Relaxed surfaces of CZr2Sb2 (P-3m1)

Miller indices refer to the conventional cell with roughly a = 3.5 Å, c = 9.1 Å. A slab's termination, or an adsorbate's site, needn't be the most stable one. Unless it was free, the lattice is the bulk crystal's, which may come from another functional.

A (0001) slab (1 C, 2 Sb and 2 Zr atoms), relaxed in RPBE:
5
Lattice="3.366 0 0 -1.683 2.9151 0 0 0 22.4311" pbc="T T F"
Sb 0 1.943 7.479
Zr 1.683 0.972 9.949
C 0 0 11.216
Zr 0 1.943 12.482
Sb 1.683 0.972 14.952

A (0001) slab with H added as an adsorbate (4 C, 1 H, 8 Sb and 8 Zr atoms), relaxed in RPBE with the first 12 atoms held:
21
Lattice="6.732 0 0 -3.366 5.8301 0 0 0 22.4311" pbc="T T F"
Sb 0 1.943 6.229
Sb 3.366 1.943 6.229
Sb -1.683 4.858 6.229
Sb 1.683 4.858 6.229
Zr 1.683 0.972 8.699
Zr 5.049 0.972 8.699
Zr 0 3.887 8.699
Zr 3.366 3.887 8.699
C 0 0 9.966
C 3.366 0 9.966
C -1.683 2.915 9.966
C 1.683 2.915 9.966
Zr -0.006 1.94 11.242
Zr 3.372 1.94 11.242
Zr 1.683 4.865 11.242
Zr -1.683 4.858 11.308
H -1.686 4.857 13.344
Sb 5.049 0.971 13.661
Sb 1.683 1.135 13.712
Sb 0.141 3.805 13.712
Sb 3.222 3.804 13.712

A (0001) slab with H added as an adsorbate (4 C, 1 H, 8 Sb and 8 Zr atoms), relaxed in RPBE with the first 12 atoms held:
21
Lattice="6.732 0 0 -3.366 5.8301 0 0 0 22.4311" pbc="T T F"
Sb 0 1.943 6.229
Sb 3.366 1.943 6.229
Sb -1.683 4.858 6.229
Sb 1.683 4.858 6.229
Zr 1.683 0.972 8.699
Zr 5.049 0.972 8.699
Zr 0 3.887 8.699
Zr 3.366 3.887 8.699
C 0 0 9.966
C 3.366 0 9.966
C -1.683 2.915 9.966
C 1.683 2.915 9.966
Zr 1.683 4.858 11.244
Zr -0.019 1.954 11.26
Zr 3.385 1.954 11.26
Zr -1.683 4.837 11.26
Sb 1.683 0.972 13.48
Sb 5.049 0.96 13.694
Sb 0.01 3.893 13.694
Sb 3.356 3.893 13.694
H 1.683 0.972 15.18

A (0001) slab with H added as an adsorbate (4 C, 1 H, 8 Sb and 8 Zr atoms), relaxed in RPBE with the first 12 atoms held:
21
Lattice="6.732 0 0 -3.366 5.8301 0 0 0 22.4311" pbc="T T F"
Sb 0 1.943 6.229
Sb 3.366 1.943 6.229
Sb -1.683 4.858 6.229
Sb 1.683 4.858 6.229
Zr 1.683 0.972 8.699
Zr 5.049 0.972 8.699
Zr 0 3.887 8.699
Zr 3.366 3.887 8.699
C 0 0 9.966
C 3.366 0 9.966
C -1.683 2.915 9.966
C 1.683 2.915 9.966
Zr 3.366 1.943 11.234
Zr 0 1.913 11.285
Zr -1.709 4.873 11.285
Zr 1.709 4.873 11.285
H 0 0 12.265
Sb 0 3.887 13.696
Sb 1.804 1.042 13.779
Sb 4.928 1.042 13.779
Sb 3.366 3.747 13.779
